Relaxed surfaces of NbVO5 (P4/nmm)

Miller indices refer to the conventional cell with roughly a = 6.9 Å, c = 4.2 Å. A slab's termination, or an adsorbate's site, needn't be the most stable one. Unless it was free, the lattice is the bulk crystal's, which may come from another functional.

A (001) slab (6 Nb, 30 O and 6 V atoms), relaxed in r2SCAN:
42
Lattice="6.7633 0 0 0 6.7633 0 0 0 29.0062" pbc="T T F"
O 5.072 5.072 7.276
Nb 5.072 5.072 8.962
O 5.072 0.312 9.297
O 5.072 3.07 9.297
O 0.312 5.072 9.297
O 3.07 5.072 9.297
V 5.072 1.691 10.268
V 1.691 5.072 10.268
O 3.613 1.691 11.197
O 6.532 1.691 11.197
O 1.691 3.613 11.197
O 1.691 6.532 11.197
O 5.072 5.072 11.465
Nb 1.691 1.691 11.684
Nb 5.072 5.072 13.211
O 1.691 1.691 13.429
O 5.072 0.288 13.531
O 5.072 3.094 13.531
O 0.288 5.072 13.531
O 3.094 5.072 13.531
V 5.072 1.691 14.503
V 1.691 5.072 14.503
O 3.669 1.691 15.475
O 6.475 1.691 15.475
O 1.691 3.669 15.475
O 1.691 6.475 15.475
O 5.072 5.072 15.577
Nb 1.691 1.691 15.795
Nb 5.072 5.072 17.323
O 1.691 1.691 17.541
O 5.072 0.231 17.809
O 5.072 3.15 17.809
O 0.231 5.072 17.809
O 3.15 5.072 17.809
V 5.072 1.691 18.738
V 1.691 5.072 18.738
O 3.693 1.691 19.709
O 6.452 1.691 19.709
O 1.691 3.693 19.709
O 1.691 6.452 19.709
Nb 1.691 1.691 20.044
O 1.691 1.691 21.73

A (102) slab (12 Nb, 60 O and 12 V atoms), relaxed in r2SCAN:
84
Lattice="6.7633 0 0 0 14.1344 0 0 0 29.3755" pbc="T T F"
O 5.072 9.768 7.322
O 5.072 0.212 7.594
Nb 5.072 10.131 8.972
O 5.072 12.119 9.003
V 5.072 13.842 9.071
O 0.326 10.114 9.248
O 3.055 10.114 9.248
O 5.072 2.907 9.382
O 3.393 0.124 9.75
O 6.752 0.124 9.75
O 5.072 8.218 9.786
V 1.691 10.355 10.186
Nb 1.691 13.908 10.514
O 5.072 5.555 10.572
O 1.691 12.031 10.724
Nb 5.072 3.573 10.943
V 5.072 7.175 11.104
O 0.312 3.609 11.241
O 3.069 3.609 11.241
O 5.072 10.636 11.327
O 1.691 9.244 11.483
O 5.072 1.79 11.923
O 3.61 7.427 12.001
O 6.535 7.427 12.001
O 1.691 0.436 12.147
V 1.691 3.915 12.169
Nb 1.691 7.541 12.511
O 5.072 13.232 12.548
O 1.691 5.592 12.587
Nb 5.072 11.274 12.951
V 5.072 0.696 13.198
O 0.283 11.371 13.24
O 3.099 11.371 13.24
O 5.072 4.333 13.283
O 1.691 2.897 13.545
O 5.072 9.503 13.887
O 3.664 0.939 14.135
O 6.481 0.939 14.135
O 1.691 8.044 14.184
V 1.691 11.645 14.168
Nb 1.691 1.103 14.415
O 5.072 6.831 14.659
O 1.691 13.25 14.716
Nb 5.072 4.844 14.96
O 0.282 5.009 15.24
O 3.1 5.009 15.24
V 5.072 8.437 15.207
O 5.072 12.038 15.191
O 1.691 10.579 15.489
O 5.072 3.051 15.831
O 1.691 1.615 16.093
O 3.664 8.711 16.136
O 6.481 8.711 16.136
V 1.691 5.252 16.178
Nb 1.691 8.808 16.424
O 5.072 0.356 16.789
O 1.691 6.85 16.828
Nb 5.072 12.541 16.865
V 5.072 2.033 17.207
O 5.072 5.511 17.229
O 0.229 12.655 17.374
O 3.153 12.655 17.374
O 1.691 4.157 17.452
O 5.072 10.838 17.892
O 1.691 9.446 18.048
O 3.694 2.339 18.134
O 6.451 2.339 18.134
V 1.691 12.907 18.271
Nb 1.691 2.375 18.432
O 5.072 8.051 18.651
O 1.691 0.392 18.803
Nb 5.072 6.174 18.862
V 5.072 9.727 19.189
O 0.011 5.824 19.625
O 3.37 5.824 19.625
O 1.691 11.864 19.589
O 1.691 3.04 19.993
O 3.708 9.968 20.128
O 6.437 9.968 20.128
V 1.691 6.24 20.304
O 1.691 7.963 20.373
Nb 1.691 9.951 20.404
O 1.691 5.736 21.781
O 1.691 10.314 22.053
